Relaxed structures: P3121 BeF2(10-10) on R-3c Al2O3(01-12)

1 cell of BeF2(10-10) on 1 of Al2O3(01-12), with [1-210] along [2-1-10]; the film is strained by +2.9% and +0.4% in the plane and −0.6% along its normal. The learned potential PET-MAD placed the film on the substrate, for up to three pairs of terminations. DFT then relaxed up to 6 Å on each side of the interface, with the rest of the substrate held and the rest of the film rigid, and the same atoms of each slab alone.

The interface (20 Al, 15 Be, 30 F and 30 O atoms), relaxed in r2SCAN+rVV10:
95
Lattice="4.7491 0 0 0 5.1145 0 0 0 50.4" pbc="T T F"
O 3.141 1.017 7.109
O 3.983 3.575 7.11
Al 4.614 0.123 7.517
Al 2.51 2.68 7.517
O 0.93 1.597 8.023
O 1.445 4.154 8.023
Al 2.357 0.474 8.798
Al 0.019 3.032 8.799
O 3.11 2.291 9.248
O 4.014 4.849 9.248
O 1.638 0.562 10.524
O 0.736 3.118 10.525
Al 2.376 2.348 10.91
Al 4.748 4.905 10.911
O 3.829 1.233 11.618
O 3.295 3.791 11.618
Al 2.375 0.119 12.326
Al 0 2.676 12.326
O 1.647 1.909 12.681
O 0.727 4.466 12.681
O 3.102 0.206 14.027
O 4.022 2.763 14.027
Al 2.375 1.996 14.382
Al 0 4.553 14.382
O 0.92 0.881 15.09
O 1.454 3.438 15.09
Al 0 2.323 15.798
Al 2.375 4.881 15.798
O 3.102 1.556 16.153
O 4.022 4.114 16.153
O 0.727 2.411 17.499
O 1.647 4.968 17.499
Al 2.375 1.643 17.854
Al 0 4.201 17.854
O 3.829 0.528 18.565
O 3.294 3.084 18.551
Al 4.746 1.97 19.272
Al 2.375 4.527 19.264
O 0.732 3.757 19.625
O 1.644 1.205 19.654
O 3.096 4.556 20.94
O 4.013 2.08 20.971
Al 4.747 3.832 21.314
Al 2.362 1.319 21.374
O 0.884 0.141 22.071
O 1.391 2.744 22.121
Al 2.382 4.246 22.673
Al 4.665 1.6 22.77
O 3.108 0.778 22.997
O 3.889 3.309 23.247
F 0.685 1.36 24.408
F 1.937 4.165 24.572
Be 3.582 3.476 24.765
Be 0.962 0.137 25.284
F 4.392 4.504 25.578
F 3.311 2.279 25.691
F 1.635 0.604 26.581
Be 2.541 1.815 26.938
F 1.675 3.005 27.419
F 3.5 1.345 28.059
F 4.502 4.186 28.566
Be 1.166 3.592 28.755
Be 3.545 0.173 29.082
F 2.131 4.689 29.277
F 1.12 2.423 29.774
F 4.067 0.726 30.43
Be 0.226 1.886 30.913
F 4.073 3.052 31.398
F 1.116 1.343 32.052
F 2.093 4.175 32.535
Be 3.52 3.6 32.732
Be 1.143 0.17 33.069
F 4.467 4.71 33.269
F 3.495 2.423 33.744
F 1.693 0.726 34.4
Be 2.6 1.886 34.883
F 1.699 3.052 35.368
F 3.49 1.343 36.022
F 4.468 4.175 36.506
Be 1.145 3.6 36.703
Be 3.518 0.17 37.039
F 2.093 4.71 37.239
F 1.12 2.423 37.715
F 4.067 0.726 38.376
Be 0.216 1.896 38.852
F 4.062 3.056 39.343
F 1.108 1.391 40.011
F 2.136 4.25 40.453
Be 3.546 3.652 40.67
Be 1.166 0.197 41.017
F 4.51 4.725 41.193
F 3.424 2.494 41.712
F 1.683 0.81 42.346
Be 2.203 2.204 42.571
F 1.545 3.21 43.3

The strained slab of P3121 BeF2(10-10) alone (15 Be and 30 F atoms), relaxed in r2SCAN+rVV10:
45
Lattice="4.7491 0 0 0 5.1145 0 0 0 33.6" pbc="T T F"
F 1.188 1.46 7.234
F 2.811 4.501 7.398
Be 1.572 0.27 7.945
Be 3.867 3.695 8.039
F 0.464 4.261 8.128
F 3.562 2.518 8.896
F 2.019 0.586 9.448
Be 2.676 1.849 10.004
F 1.681 2.922 10.492
F 3.579 1.397 11.183
F 4.574 4.221 11.608
Be 1.214 3.566 11.814
Be 3.603 0.186 12.158
F 2.2 4.664 12.302
F 1.14 2.427 12.868
F 4.087 0.729 13.524
Be 0.246 1.89 14.007
F 4.093 3.055 14.492
F 1.135 1.346 15.146
F 2.113 4.178 15.63
Be 3.54 3.604 15.827
Be 1.163 0.173 16.163
F 4.487 4.713 16.363
F 3.514 2.427 16.839
F 1.712 0.729 17.495
Be 2.62 1.89 17.978
F 1.718 3.055 18.463
F 3.51 1.346 19.117
F 4.488 4.178 19.601
Be 1.165 3.604 19.797
Be 3.537 0.173 20.134
F 2.112 4.713 20.334
F 1.14 2.427 20.809
F 4.087 0.729 21.47
Be 0.236 1.899 21.946
F 4.081 3.059 22.437
F 1.128 1.395 23.105
F 2.156 4.253 23.547
Be 3.566 3.655 23.765
Be 1.186 0.2 24.112
F 4.53 4.728 24.288
F 3.444 2.498 24.806
F 1.703 0.814 25.44
Be 2.223 2.208 25.666
F 1.565 3.213 26.394

The interface (20 Al, 15 Be, 30 F and 30 O atoms), relaxed in r2SCAN+rVV10:
95
Lattice="4.7491 0 0 0 5.1145 0 0 0 50.4" pbc="T T F"
O 3.141 1.017 7.3
O 3.983 3.575 7.302
Al 4.614 0.123 7.709
Al 2.51 2.68 7.709
O 0.93 1.597 8.215
O 1.445 4.154 8.215
Al 2.357 0.474 8.99
Al 0.019 3.032 8.991
O 3.11 2.291 9.44
O 4.014 4.849 9.44
O 1.638 0.562 10.716
O 0.736 3.118 10.717
Al 2.376 2.348 11.102
Al 4.748 4.905 11.103
O 3.829 1.233 11.81
O 3.295 3.791 11.81
Al 2.375 0.119 12.518
Al 0 2.676 12.518
O 1.647 1.909 12.873
O 0.727 4.466 12.873
O 3.102 0.206 14.219
O 4.022 2.763 14.219
Al 2.375 1.996 14.574
Al 0 4.553 14.574
O 0.92 0.881 15.282
O 1.454 3.438 15.282
Al 0 2.323 15.99
Al 2.375 4.881 15.99
O 3.102 1.556 16.345
O 4.022 4.114 16.345
O 0.727 2.411 17.691
O 1.647 4.968 17.691
Al 2.375 1.643 18.046
Al 0 4.201 18.046
O 3.83 0.527 18.745
O 3.295 3.084 18.754
Al 0 1.969 19.464
Al 2.375 4.526 19.453
O 1.646 1.201 19.826
O 0.732 3.761 19.839
O 4.037 2.018 21.15
O 3.112 4.618 21.142
Al 2.384 1.286 21.515
Al 0.009 3.842 21.56
O 0.952 0.166 22.309
O 1.473 2.725 22.266
Al 2.464 4.151 22.862
Al 4.734 1.685 22.976
O 3.987 3.341 23.241
O 3.14 0.794 23.314
Be 2.331 0.942 24.631
F 0.932 1.603 24.57
F 1.845 4.444 24.89
F 3.195 1.357 25.818
F 4.486 3.53 26.192
Be 1.146 4.12 26.3
Be 3.478 2.519 26.788
F 1.044 0.327 27.118
F 2.112 3.194 27.068
F 4.061 1.912 28.085
Be 0.277 0.743 28.398
F 4.204 4.628 28.868
F 1.245 1.21 29.516
F 2.223 3.492 29.999
Be 3.65 4.067 30.196
Be 1.273 2.383 30.532
F 4.597 2.958 30.732
F 3.624 0.13 31.208
F 1.822 1.827 31.864
Be 2.73 0.666 32.347
F 1.828 4.616 32.832
F 3.62 1.21 33.486
F 4.598 3.492 33.97
Be 1.275 4.067 34.166
Be 3.647 2.383 34.503
F 2.222 2.958 34.703
F 1.25 0.13 35.179
F 4.197 1.827 35.835
Be 0.356 0.666 36.318
F 4.203 4.616 36.802
F 1.245 1.21 37.457
F 2.223 3.492 37.94
Be 3.649 4.081 38.141
Be 1.271 2.381 38.471
F 4.603 2.978 38.691
F 3.62 0.153 39.144
F 1.783 1.789 39.801
Be 2.709 0.658 40.295
F 1.972 4.555 40.845
F 3.621 1.288 41.405
Be 3.939 2.486 42.224
F 0.563 2.986 42.194
Be 1.61 4.174 42.352
F 2.908 3.345 42.842
F 1.182 0.201 43.116

The strained slab of P3121 BeF2(10-10) alone (15 Be and 30 F atoms), relaxed in r2SCAN+rVV10:
45
Lattice="4.7491 0 0 0 5.1145 0 0 0 33.6" pbc="T T F"
F 1.597 1.99 7.323
Be 2.328 0.978 7.962
F 1.857 4.675 8.163
F 3.567 1.267 8.796
F 4.64 3.512 9.326
Be 1.311 4.074 9.479
Be 3.687 2.422 9.838
F 2.269 3.008 10.063
F 1.257 0.165 10.484
F 4.208 1.825 11.165
Be 0.369 0.666 11.646
F 4.229 4.605 12.131
F 1.268 1.197 12.787
F 2.245 3.479 13.27
Be 3.672 4.054 13.467
Be 1.295 2.37 13.803
F 4.619 2.945 14.003
F 3.646 0.117 14.479
F 1.845 1.814 15.135
Be 2.752 0.653 15.618
F 1.851 4.603 16.103
F 3.642 1.197 16.757
F 4.62 3.479 17.241
Be 1.297 4.054 17.437
Be 3.669 2.37 17.774
F 2.245 2.945 17.974
F 1.272 0.117 18.449
F 4.219 1.814 19.105
Be 0.378 0.653 19.588
F 4.225 4.603 20.073
F 1.268 1.197 20.727
F 2.245 3.479 21.211
Be 3.671 4.068 21.412
Be 1.293 2.368 21.741
F 4.625 2.966 21.962
F 3.642 0.14 22.415
F 1.805 1.776 23.072
Be 2.731 0.645 23.566
F 1.994 4.542 24.115
F 3.643 1.275 24.676
Be 3.961 2.473 25.495
F 0.585 2.974 25.464
Be 1.632 4.161 25.622
F 2.93 3.332 26.113
F 1.204 0.188 26.387
